Relaxed structures from a DFT study of an adlayer of dmap on Al-terminated θ-CuAl2(001)

They can include metastable forms and reference structures, such as a clean host or a free molecule. Learned potentials proposed many of the starting structures, and made any amorphous part.

A slab (Al80C25Cu30H60N5O5), relaxed in rev-vdW-DF2 with the first 60 atoms held:
205
Lattice="13.5152 0 0 0 13.5152 0 0 0 27.5" pbc="T T F"
Al 2.275 0.068 6
Al 5.474 0.428 6
Al 13.447 2.275 6
Al 3.131 2.635 6
Al 7.681 2.771 6
Al 10.88 3.131 6
Al 5.338 4.978 6
Al 8.537 5.338 6
Al 13.087 5.474 6
Al 2.771 5.834 6
Al 10.744 7.681 6
Al 0.428 8.041 6
Al 4.978 8.177 6
Al 8.177 8.537 6
Al 2.635 10.384 6
Al 5.834 10.744 6
Al 10.384 10.88 6
Al 0.068 11.24 6
Al 8.041 13.087 6
Al 11.24 13.447 6
Cu 0 0 7.218
Cu 9.461 1.352 7.218
Cu 5.406 2.703 7.218
Cu 1.352 4.055 7.218
Cu 10.812 5.406 7.218
Cu 6.758 6.758 7.218
Cu 2.703 8.109 7.218
Cu 12.164 9.461 7.218
Cu 8.109 10.812 7.218
Cu 4.055 12.164 7.218
Al 3.987 0.924 8.435
Al 7.186 1.284 8.435
Al 11.736 1.419 8.435
Al 1.419 1.779 8.435
Al 9.393 3.627 8.435
Al 12.591 3.987 8.435
Al 3.627 4.122 8.435
Al 6.826 4.482 8.435
Al 1.284 6.33 8.435
Al 4.482 6.69 8.435
Al 9.033 6.826 8.435
Al 12.232 7.186 8.435
Al 6.69 9.033 8.435
Al 9.889 9.393 8.435
Al 0.924 9.529 8.435
Al 4.122 9.889 8.435
Al 12.096 11.736 8.435
Al 1.779 12.096 8.435
Al 6.33 12.232 8.435
Al 9.529 12.591 8.435
Cu 0 0 9.653
Cu 9.461 1.352 9.653
Cu 5.406 2.703 9.653
Cu 1.352 4.055 9.653
Cu 10.812 5.406 9.653
Cu 6.758 6.758 9.653
Cu 2.703 8.109 9.653
Cu 12.164 9.461 9.653
Cu 8.109 10.812 9.653
Cu 4.055 12.164 9.653
Al 3.085 2.572 10.74
Al 8.523 5.261 10.726
Al 2.565 10.428 10.722
Al 5.799 10.692 10.725
Al 10.429 10.97 10.688
Al 5.505 0.427 10.791
Al 13.452 2.248 10.783
Al 7.678 2.699 10.834
Al 10.926 3.092 10.753
Al 5.301 4.989 10.765
Al 13.12 5.463 10.791
Al 2.728 5.84 10.813
Al 10.702 7.725 10.791
Al 0.455 8.022 10.772
Al 4.959 8.174 10.786
Al 8.207 8.558 10.832
Al 8.055 13.099 10.832
Al 2.213 0.027 10.855
Al 0.018 11.282 10.878
Al 11.267 13.509 10.879
Cu 5.48 2.652 12.148
Cu 1.346 4.075 12.139
Cu 10.887 5.431 12.128
Cu 6.82 6.815 12.116
Cu 2.674 8.035 12.15
Cu 12.242 9.464 12.14
Cu 8.12 10.816 12.118
Cu 4.016 12.216 12.147
Cu 9.442 1.312 12.176
Cu 13.422 13.471 12.268
Al 12.478 7.147 12.817
Al 3.775 1.049 12.942
Al 12.517 3.666 12.939
Al 3.693 4.104 12.937
Al 1.096 9.764 12.944
Al 6.355 12.347 12.851
Al 9.434 3.667 12.989
Al 6.927 4.53 12.976
Al 4.563 6.624 13.032
Al 9.105 6.853 12.985
Al 6.5 9.136 12.968
Al 4.047 9.914 13.006
Al 9.84 12.431 12.977
Al 10.019 9.576 13.058
Al 1.244 1.822 13.184
Al 1.845 12.288 13.435
Al 7.37 1.745 13.523
Al 1.834 6.112 13.511
Al 11.526 1.248 13.568
Al 12.353 11.544 13.599
O 6.813 0.019 14.215
O 0.125 6.67 14.192
O 9.526 8.194 14.31
H 7.832 9.086 15.102
H 12.369 5.35 15.158
O 11.018 1.215 15.285
H 7.709 6.598 15.343
O 12.655 11.449 15.347
C 13.131 6.114 15.421
H 4.145 11.564 15.361
C 8.71 8.516 15.475
H 6.517 11.151 15.536
H 3.642 0.399 15.64
H 5.239 2.057 15.633
H 11.666 7.671 15.623
C 6.732 13.308 15.635
N 7.37 2.166 15.673
H 5.92 3.691 15.661
H 8.239 4.09 15.744
N 2.093 5.929 15.69
H 0.676 10.117 15.724
H 2.902 10.343 15.723
H 8.198 11.727 15.69
H 2.989 4.017 15.8
H 0.774 4.329 15.816
H 1.62 7.998 15.768
N 2.231 12.35 15.793
H 9.397 2.714 15.899
H 4.125 5.391 15.866
H 3.346 7.607 15.906
H 9.982 10.222 15.935
H 5.683 13.467 15.948
H 8.688 0.591 16.039
C 3.282 11.336 16.003
C 7.162 11.906 16.015
H 12.824 0.603 16.058
H 2.004 0.922 16.074
C 6.037 2.675 16.066
C 0.778 5.391 16.113
C 8.235 7.213 16.118
C 2.758 0.139 16.239
C 8.404 3.095 16.179
C 3.145 5.029 16.203
C 12.47 7.217 16.222
C 2.337 7.295 16.209
H 5.553 7.372 16.182
C 0.102 10.936 16.222
C 7.635 0.834 16.264
H 12.395 3.062 16.286
C 11.853 1.012 16.405
H 9.127 6.647 16.442
C 9.497 9.374 16.447
H 13.186 8.003 16.483
H 6.217 9.002 16.455
C 1.078 12.028 16.678
H 10.846 4.613 16.808
H 10.986 12.598 16.766
H 0.486 12.942 16.805
C 6.097 8.012 16.916
H 10.273 8.773 16.941
C 12.201 2.346 17.101
H 3.598 11.323 17.066
H 7.1 11.775 17.108
H 5.947 2.698 17.169
H 0.678 5.445 17.215
H 12.032 6.824 17.152
H 8.831 9.762 17.23
H 12.098 9.75 17.218
H 3.031 0.098 17.314
H 8.344 3.148 17.282
H 3.111 4.998 17.309
H 2.254 7.311 17.312
N 7.385 7.439 17.286
C 11.196 13.513 17.334
H 7.501 0.867 17.363
H 6.636 5.434 17.445
C 12.951 10.378 17.487
H 10.259 0.414 17.736
H 13.157 2.227 17.665
H 1.498 11.766 17.672
H 5.474 8.126 17.817
C 11.04 4.334 17.856
N 11.16 2.895 17.978
C 7.186 6.206 18.032
H 0.15 9.78 18.078
H 12.581 11.195 18.124
H 11.957 4.872 18.199
H 11.85 13.254 18.183
H 8.157 5.784 18.325
H 10.202 4.695 18.473
H 6.607 6.416 18.944
C 11.348 2.532 19.374
H 11.407 1.444 19.49
H 12.281 2.975 19.799
H 10.498 2.895 19.971

A slab (Al80C25Cu30H60N5O5), relaxed in rev-vdW-DF2 with the first 60 atoms held:
205
Lattice="13.5152 0 0 0 13.5152 0 0 0 27.5" pbc="T T F"
Al 2.275 0.068 6
Al 5.474 0.428 6
Al 13.447 2.275 6
Al 3.131 2.635 6
Al 7.681 2.771 6
Al 10.88 3.131 6
Al 5.338 4.978 6
Al 8.537 5.338 6
Al 13.087 5.474 6
Al 2.771 5.834 6
Al 10.744 7.681 6
Al 0.428 8.041 6
Al 4.978 8.177 6
Al 8.177 8.537 6
Al 2.635 10.384 6
Al 5.834 10.744 6
Al 10.384 10.88 6
Al 0.068 11.24 6
Al 8.041 13.087 6
Al 11.24 13.447 6
Cu 0 0 7.218
Cu 9.461 1.352 7.218
Cu 5.406 2.703 7.218
Cu 1.352 4.055 7.218
Cu 10.812 5.406 7.218
Cu 6.758 6.758 7.218
Cu 2.703 8.109 7.218
Cu 12.164 9.461 7.218
Cu 8.109 10.812 7.218
Cu 4.055 12.164 7.218
Al 3.987 0.924 8.435
Al 7.186 1.284 8.435
Al 11.736 1.419 8.435
Al 1.419 1.779 8.435
Al 9.393 3.627 8.435
Al 12.591 3.987 8.435
Al 3.627 4.122 8.435
Al 6.826 4.482 8.435
Al 1.284 6.33 8.435
Al 4.482 6.69 8.435
Al 9.033 6.826 8.435
Al 12.232 7.186 8.435
Al 6.69 9.033 8.435
Al 9.889 9.393 8.435
Al 0.924 9.529 8.435
Al 4.122 9.889 8.435
Al 12.096 11.736 8.435
Al 1.779 12.096 8.435
Al 6.33 12.232 8.435
Al 9.529 12.591 8.435
Cu 0 0 9.653
Cu 9.461 1.352 9.653
Cu 5.406 2.703 9.653
Cu 1.352 4.055 9.653
Cu 10.812 5.406 9.653
Cu 6.758 6.758 9.653
Cu 2.703 8.109 9.653
Cu 12.164 9.461 9.653
Cu 8.109 10.812 9.653
Cu 4.055 12.164 9.653
Al 3.086 2.58 10.745
Al 8.517 5.255 10.718
Al 2.564 10.429 10.717
Al 5.802 10.694 10.725
Al 10.43 10.972 10.687
Al 5.509 0.429 10.797
Al 13.456 2.252 10.789
Al 7.679 2.694 10.836
Al 10.932 3.089 10.757
Al 5.303 4.982 10.768
Al 13.119 5.466 10.797
Al 2.733 5.839 10.813
Al 10.702 7.722 10.79
Al 0.451 8.017 10.78
Al 4.962 8.18 10.783
Al 8.203 8.558 10.831
Al 8.06 13.101 10.838
Al 2.218 0.035 10.853
Al 0.017 11.277 10.874
Al 11.274 13.509 10.881
Cu 1.348 4.096 12.143
Cu 10.873 5.426 12.115
Cu 6.811 6.814 12.111
Cu 2.682 8.038 12.144
Cu 12.24 9.45 12.139
Cu 8.12 10.815 12.116
Cu 4.024 12.227 12.142
Cu 9.461 1.313 12.188
Cu 5.481 2.652 12.155
Cu 13.447 13.463 12.261
Al 12.454 7.132 12.839
Al 3.767 1.058 12.944
Al 12.528 3.709 12.947
Al 1.094 9.756 12.928
Al 6.356 12.336 12.858
Al 9.423 3.672 12.976
Al 3.683 4.097 12.96
Al 6.919 4.53 12.988
Al 4.556 6.606 13.006
Al 9.087 6.841 12.971
Al 6.5 9.133 12.979
Al 10.011 9.565 13.043
Al 4.047 9.926 12.999
Al 9.837 12.435 12.977
Al 1.234 1.838 13.191
Al 1.865 12.265 13.422
Al 11.593 1.249 13.54
Al 7.373 1.724 13.517
Al 1.813 6.138 13.529
Al 12.335 11.543 13.58
O 6.81 0.002 14.228
O 0.092 6.668 14.222
O 9.511 8.182 14.284
H 7.858 9.068 15.172
O 11.153 1.214 15.273
O 12.603 11.38 15.33
H 7.746 6.576 15.402
H 4.151 11.488 15.425
H 11.221 7.04 15.503
C 8.756 8.495 15.49
H 3.712 0.297 15.636
H 11.724 5.337 15.645
C 13.353 6.767 15.637
H 0.732 10.153 15.581
H 6.528 11.122 15.551
C 6.769 13.279 15.648
H 5.295 2.048 15.698
N 7.427 2.132 15.688
H 5.997 3.674 15.723
N 2.202 6.114 15.723
H 3.682 7.617 15.65
H 2.021 8.227 15.731
H 2.869 10.292 15.716
H 8.219 11.679 15.659
H 9.458 2.664 15.81
H 8.315 4.05 15.751
H 4.133 5.272 15.801
N 2.235 12.313 15.758
H 12.519 3.284 15.941
H 2.799 4.093 15.89
H 13.511 7.82 15.934
H 10.041 10.209 15.895
H 8.743 0.54 16.013
H 2.08 0.894 15.975
C 11.936 6.361 15.987
C 3.251 11.276 16.019
C 7.194 11.87 16.012
H 5.731 13.446 15.993
H 13.019 0.943 16.118
C 6.111 2.653 16.117
H 0.6 4.816 16.096
C 8.319 7.183 16.147
C 2.698 7.451 16.111
C 0.116 10.896 16.145
C 2.791 0.089 16.198
C 8.488 3.046 16.16
C 3.136 5.087 16.223
C 7.697 0.793 16.261
C 0.862 5.866 16.3
C 11.998 1.28 16.402
H 9.226 6.613 16.408
C 9.604 9.343 16.419
H 5.632 7.031 16.519
H 6.173 8.73 16.46
C 1.036 12.041 16.599
H 0.425 12.952 16.613
C 12.117 2.761 16.832
H 10.427 8.742 16.831
H 1.2 2.669 17
H 11.106 3.16 17.005
H 11.292 12.872 17.044
H 11.791 6.412 17.08
C 6.187 7.82 17.077
H 12.364 9.4 17.061
H 3.511 11.255 17.097
H 7.16 11.737 17.106
H 6.045 2.669 17.222
H 2.777 7.53 17.213
H 3.012 0.066 17.286
H 8.48 3.086 17.267
H 3.178 5.116 17.329
H 8.995 9.7 17.261
H 7.587 0.818 17.363
H 0.871 6.013 17.398
N 7.551 7.403 17.37
C 13.048 10.197 17.375
C 11.456 0.351 17.485
H 1.4 11.863 17.633
H 7.02 5.356 17.743
H 10.497 0.733 17.874
C 0.751 2.566 18
N 12.93 3.122 17.991
H 5.651 8.027 18.016
H 0.331 9.756 17.995
H 12.478 10.909 17.993
C 7.542 6.22 18.216
H 12.153 0.252 18.333
H 0.791 1.488 18.279
H 8.574 5.914 18.445
H 1.38 3.115 18.723
H 11.288 3.519 19.228
H 7.029 6.447 19.163
C 12.284 3.055 19.288
H 12.16 2.025 19.688
H 12.881 3.623 20.021

A slab (Al80C30Cu30H72N6O6), relaxed in rev-vdW-DF2 with the first 60 atoms held:
224
Lattice="13.5152 0 0 0 13.5152 0 0 0 27.5" pbc="T T F"
Al 2.275 0.068 6
Al 5.474 0.428 6
Al 13.447 2.275 6
Al 3.131 2.635 6
Al 7.681 2.771 6
Al 10.88 3.131 6
Al 5.338 4.978 6
Al 8.537 5.338 6
Al 13.087 5.474 6
Al 2.771 5.834 6
Al 10.744 7.681 6
Al 0.428 8.041 6
Al 4.978 8.177 6
Al 8.177 8.537 6
Al 2.635 10.384 6
Al 5.834 10.744 6
Al 10.384 10.88 6
Al 0.068 11.24 6
Al 8.041 13.087 6
Al 11.24 13.447 6
Cu 0 0 7.218
Cu 9.461 1.352 7.218
Cu 5.406 2.703 7.218
Cu 1.352 4.055 7.218
Cu 10.812 5.406 7.218
Cu 6.758 6.758 7.218
Cu 2.703 8.109 7.218
Cu 12.164 9.461 7.218
Cu 8.109 10.812 7.218
Cu 4.055 12.164 7.218
Al 3.987 0.924 8.435
Al 7.186 1.284 8.435
Al 11.736 1.419 8.435
Al 1.419 1.779 8.435
Al 9.393 3.627 8.435
Al 12.591 3.987 8.435
Al 3.627 4.122 8.435
Al 6.826 4.482 8.435
Al 1.284 6.33 8.435
Al 4.482 6.69 8.435
Al 9.033 6.826 8.435
Al 12.232 7.186 8.435
Al 6.69 9.033 8.435
Al 9.889 9.393 8.435
Al 0.924 9.529 8.435
Al 4.122 9.889 8.435
Al 12.096 11.736 8.435
Al 1.779 12.096 8.435
Al 6.33 12.232 8.435
Al 9.529 12.591 8.435
Cu 0 0 9.653
Cu 9.461 1.352 9.653
Cu 5.406 2.703 9.653
Cu 1.352 4.055 9.653
Cu 10.812 5.406 9.653
Cu 6.758 6.758 9.653
Cu 2.703 8.109 9.653
Cu 12.164 9.461 9.653
Cu 8.109 10.812 9.653
Cu 4.055 12.164 9.653
Al 5.579 0.406 10.658
Al 2.823 5.82 10.703
Al 10.659 7.725 10.739
Al 5.847 10.705 10.741
Al 10.402 10.927 10.729
Al 11.22 13.422 10.744
Al 2.298 0.133 10.756
Al 13.425 2.261 10.799
Al 3.116 2.629 10.84
Al 10.812 3.129 10.84
Al 5.342 5.007 10.764
Al 8.496 5.304 10.813
Al 13.102 5.442 10.848
Al 0.432 7.96 10.759
Al 4.984 8.141 10.806
Al 8.102 8.598 10.844
Al 7.652 2.769 10.873
Al 2.647 10.354 10.858
Al 0.086 11.233 10.857
Al 8.091 13.125 10.856
Cu 5.386 2.745 12.09
Cu 12.231 9.442 12.134
Cu 8.171 10.933 12.079
Cu 4.045 12.108 12.103
Cu 9.325 1.386 12.221
Cu 1.324 3.943 12.173
Cu 10.747 5.395 12.166
Cu 6.715 6.896 12.21
Cu 2.8 8.074 12.196
Cu 0.007 13.511 12.152
Al 4.088 0.886 12.885
Al 3.684 4.374 12.919
Al 12.279 7.131 12.926
Al 4.536 9.774 12.923
Al 6.349 12.461 12.899
Al 11.617 1.345 13.007
Al 12.471 3.81 12.973
Al 6.801 4.571 13.03
Al 9.055 7.027 12.959
Al 0.98 9.475 13.015
Al 9.952 9.478 13.015
Al 11.82 11.805 12.958
Al 1.787 12.1 12.975
Al 1.496 6.219 13.074
Al 9.273 3.679 13.3
Al 7.084 1.488 13.439
Al 1.118 1.777 13.441
Al 7.08 9.296 13.48
Al 9.346 12.685 13.46
Al 4.58 6.803 13.605
O 2.85 1.304 14.198
O 0.035 6.569 14.268
O 1.341 10.822 14.324
O 8.789 12.668 15.139
O 6.937 1.807 15.17
H 3.703 9.705 15.195
H 8.255 5.796 15.439
H 10.036 5.897 15.35
O 4.561 6.959 15.39
H 0.245 8.279 15.429
H 12.103 1.649 15.549
H 9.563 9.976 15.5
C 3.112 1.422 15.612
N 0.682 1.806 15.637
H 13.384 3.751 15.575
H 4.931 4.182 15.57
C 0.103 7.19 15.578
H 11.492 7.454 15.633
H 12.959 0.1 15.679
H 5.19 0.806 15.672
N 7.465 9.948 15.703
C 1.912 10.826 15.67
H 2.483 11.767 15.74
H 6.534 11.848 15.693
H 3.409 2.466 15.818
H 1.623 3.689 15.796
H 11.346 3.824 15.768
N 9.255 3.981 15.755
H 2.209 6.695 15.827
H 2.367 8.709 15.755
H 5.43 10.445 15.809
H 4.015 12.972 15.761
C 9.196 5.439 15.886
H 6.288 8.213 15.92
C 2.859 9.675 15.901
C 12.945 1.139 16.031
H 8.757 1.4 16.041
H 8.065 7.953 15.992
H 1.606 0.012 16.147
C 4.216 0.492 16.075
C 0.679 3.21 16.084
C 6.389 10.855 16.143
H 11.193 11.792 16.116
H 7.197 3.979 16.164
H 12.057 5.882 16.239
C 8.799 10.424 16.167
C 1.799 1.086 16.277
C 7.815 1.945 16.253
C 12.267 6.968 16.256
C 7.241 8.616 16.293
C 9.027 11.934 16.298
H 10.472 2.392 16.376
C 10.488 3.487 16.366
H 3.451 4.718 16.417
C 4.552 4.729 16.447
H 6.158 6.141 16.42
C 1.258 6.633 16.38
C 8.095 3.43 16.488
C 5.046 6.173 16.46
H 0.106 9.984 16.485
H 1.077 5.583 16.645
H 0.149 11.757 16.554
C 0.768 10.839 16.695
C 10.446 12.164 16.837
H 3.249 9.706 16.928
H 9.23 5.739 16.955
H 10.605 13.244 16.971
H 12.823 1.162 17.132
H 11.024 9.152 17.101
H 8.328 12.3 17.08
H 4.287 0.526 17.175
H 0.546 3.265 17.183
H 8.961 10.005 17.18
H 6.377 10.943 17.248
H 6.883 0.313 17.341
H 1.364 7.214 17.309
H 1.827 1.303 17.363
H 10.591 3.85 17.411
H 4.88 4.213 17.363
H 7.214 8.68 17.399
C 7.198 1.349 17.522
H 8.252 3.643 17.569
N 12.202 7.504 17.619
H 10.072 7.777 17.749
H 4.933 7.932 17.743
H 6.314 1.931 17.832
H 3.514 6.871 17.781
C 4.614 6.865 17.768
C 11.03 8.336 17.835
H 10.604 11.667 17.808
H 2.822 12.098 17.9
N 1.246 10.702 18.069
H 7.926 1.358 18.349
H 7.057 5.95 18.356
H 13.221 5.876 18.491
H 13.237 9.399 18.64
C 1.968 11.865 18.553
H 1.323 12.772 18.621
H 11.442 5.806 18.689
C 12.323 6.486 18.653
H 11.067 8.782 18.842
N 5.063 6.198 18.99
C 0.175 10.338 18.981
H 12.898 11.122 19.052
C 6.492 6.336 19.216
H 6.798 7.396 19.384
H 12.415 6.971 19.637
H 2.362 11.656 19.559
H 3.241 6.502 19.989
H 0.59 10.188 19.99
H 6.784 5.755 20.104
C 4.317 6.673 20.143
H 4.468 7.762 20.334
H 4.632 6.125 21.044

A slab (Al80C30Cu30H72N6O6), relaxed in rev-vdW-DF2 with the first 60 atoms held:
224
Lattice="13.5152 0 0 0 13.5152 0 0 0 27.5" pbc="T T F"
Al 2.275 0.068 6
Al 5.474 0.428 6
Al 13.447 2.275 6
Al 3.131 2.635 6
Al 7.681 2.771 6
Al 10.88 3.131 6
Al 5.338 4.978 6
Al 8.537 5.338 6
Al 13.087 5.474 6
Al 2.771 5.834 6
Al 10.744 7.681 6
Al 0.428 8.041 6
Al 4.978 8.177 6
Al 8.177 8.537 6
Al 2.635 10.384 6
Al 5.834 10.744 6
Al 10.384 10.88 6
Al 0.068 11.24 6
Al 8.041 13.087 6
Al 11.24 13.447 6
Cu 0 0 7.218
Cu 9.461 1.352 7.218
Cu 5.406 2.703 7.218
Cu 1.352 4.055 7.218
Cu 10.812 5.406 7.218
Cu 6.758 6.758 7.218
Cu 2.703 8.109 7.218
Cu 12.164 9.461 7.218
Cu 8.109 10.812 7.218
Cu 4.055 12.164 7.218
Al 3.987 0.924 8.435
Al 7.186 1.284 8.435
Al 11.736 1.419 8.435
Al 1.419 1.779 8.435
Al 9.393 3.627 8.435
Al 12.591 3.987 8.435
Al 3.627 4.122 8.435
Al 6.826 4.482 8.435
Al 1.284 6.33 8.435
Al 4.482 6.69 8.435
Al 9.033 6.826 8.435
Al 12.232 7.186 8.435
Al 6.69 9.033 8.435
Al 9.889 9.393 8.435
Al 0.924 9.529 8.435
Al 4.122 9.889 8.435
Al 12.096 11.736 8.435
Al 1.779 12.096 8.435
Al 6.33 12.232 8.435
Al 9.529 12.591 8.435
Cu 0 0 9.653
Cu 9.461 1.352 9.653
Cu 5.406 2.703 9.653
Cu 1.352 4.055 9.653
Cu 10.812 5.406 9.653
Cu 6.758 6.758 9.653
Cu 2.703 8.109 9.653
Cu 12.164 9.461 9.653
Cu 8.109 10.812 9.653
Cu 4.055 12.164 9.653
Al 2.304 0.151 10.732
Al 5.588 0.4 10.684
Al 2.828 5.821 10.7
Al 10.661 7.727 10.714
Al 0.42 7.944 10.741
Al 10.396 10.92 10.735
Al 11.22 13.42 10.733
Al 13.435 2.258 10.805
Al 3.116 2.647 10.843
Al 10.819 3.113 10.837
Al 5.343 5.006 10.758
Al 8.495 5.286 10.801
Al 4.988 8.151 10.818
Al 8.111 8.602 10.843
Al 2.659 10.355 10.841
Al 5.854 10.713 10.77
Al 0.09 11.235 10.839
Al 7.646 2.758 10.876
Al 13.095 5.431 10.857
Al 8.101 13.109 10.863
Cu 0.018 0.004 12.146
Cu 5.375 2.74 12.094
Cu 12.23 9.447 12.117
Cu 8.185 10.925 12.13
Cu 4.075 12.125 12.094
Cu 9.322 1.384 12.228
Cu 1.328 3.945 12.184
Cu 10.754 5.364 12.152
Cu 6.733 6.895 12.204
Cu 2.807 8.058 12.194
Al 4.03 0.904 12.869
Al 3.696 4.419 12.924
Al 9.086 7.001 12.914
Al 12.228 7.144 12.93
Al 11.811 11.818 12.937
Al 1.808 12.107 12.918
Al 6.374 12.45 12.95
Al 11.616 1.302 13.025
Al 12.463 3.784 12.972
Al 6.798 4.568 13.018
Al 1.437 6.237 13.039
Al 9.965 9.45 13.02
Al 0.982 9.461 12.958
Al 4.469 9.797 12.954
Al 9.266 3.657 13.295
Al 7.006 9.229 13.433
Al 7.069 1.501 13.466
Al 1.092 1.791 13.486
Al 9.342 12.729 13.537
Al 4.623 6.848 13.624
O 2.806 1.252 14.219
O 1.339 10.819 14.208
O 0 6.597 14.264
O 6.81 1.803 15.19
H 10.285 5.702 15.276
H 8.505 5.839 15.327
H 0.197 8.369 15.326
O 9.205 12.686 15.318
O 4.66 7.026 15.415
H 9.365 10.253 15.387
H 12.154 1.798 15.505
H 13.451 3.912 15.508
C 0.119 7.284 15.536
C 3.131 1.371 15.621
H 4.815 4.191 15.613
N 7.387 9.565 15.613
H 3.58 10.412 15.624
H 12.876 10.813 15.62
C 1.507 10.965 15.643
H 5.096 0.444 15.654
N 0.72 1.955 15.671
H 1.697 3.825 15.673
N 9.24 3.917 15.671
H 2.265 6.945 15.684
H 7.023 7.492 15.681
H 11.51 7.465 15.714
H 8.748 7.975 15.74
H 3.722 12.809 15.739
H 3.593 2.361 15.78
C 9.381 5.369 15.798
H 2.493 9.035 15.818
H 5.761 10.913 15.825
H 1.791 12.019 15.79
H 7.252 12.238 15.776
H 12.988 0.275 15.922
H 11.296 3.623 15.861
H 7.168 4.147 15.875
C 0.754 3.386 16.023
H 5.367 9.179 16.025
C 4.09 0.278 16.066
C 12.959 1.355 16.098
C 7.737 8.213 16.095
C 2.648 10.082 16.105
C 8.504 10.455 16.051
C 8.282 11.99 16.115
H 10.302 2.186 16.235
C 6.109 9.959 16.242
C 7.561 2.099 16.333
C 10.372 3.274 16.34
H 3.317 4.874 16.301
H 12.17 5.938 16.346
C 1.349 6.825 16.284
C 12.337 7.034 16.307
H 1.521 0.189 16.421
C 1.816 1.245 16.366
H 8.463 1.457 16.358
C 7.974 3.568 16.356
C 4.403 4.789 16.441
C 0.165 10.785 16.377
H 6.128 6.032 16.487
C 5.027 6.179 16.488
H 1.259 5.77 16.575
H 11.418 12.086 16.757
H 9.426 5.667 16.866
H 0.112 9.799 16.891
H 0.656 3.511 17.119
H 8.788 10.105 17.063
H 4.167 0.28 17.165
H 12.787 1.541 17.177
H 1.46 7.427 17.197
H 7.713 8.179 17.201
H 10.885 9.066 17.154
H 2.779 10.127 17.198
H 6.238 10.057 17.338
N 13.436 11.88 17.32
H 1.918 1.616 17.404
H 10.396 3.537 17.42
H 8.07 3.92 17.406
H 4.595 4.273 17.394
H 6.378 0.786 17.602
C 6.724 1.826 17.588
H 5.844 2.486 17.607
N 12.327 7.623 17.65
C 8.441 12.412 17.582
C 12.029 11.992 17.669
H 8.468 13.501 17.682
C 4.639 6.887 17.801
H 3.542 6.974 17.814
H 5.043 7.924 17.791
C 11.085 8.325 17.94
H 10.207 7.642 18.01
H 9.381 12.01 17.989
H 1.822 11.852 18.239
H 7.614 12.02 18.195
H 11.658 11.124 18.258
H 11.872 12.897 18.279
H 7.04 5.878 18.399
H 7.314 2.005 18.502
H 0.061 6.153 18.512
C 0.756 11.794 18.506
C 12.619 6.655 18.698
H 11.829 5.872 18.78
H 11.175 8.855 18.9
N 5.046 6.176 19.012
H 0.596 10.848 19.075
H 0.532 12.639 19.175
C 6.476 6.272 19.256
H 6.807 7.324 19.433
H 12.688 7.171 19.668
H 3.222 6.502 19.999
H 6.744 5.678 20.142
C 4.3 6.642 20.169
H 4.478 7.722 20.388
H 4.59 6.064 21.059
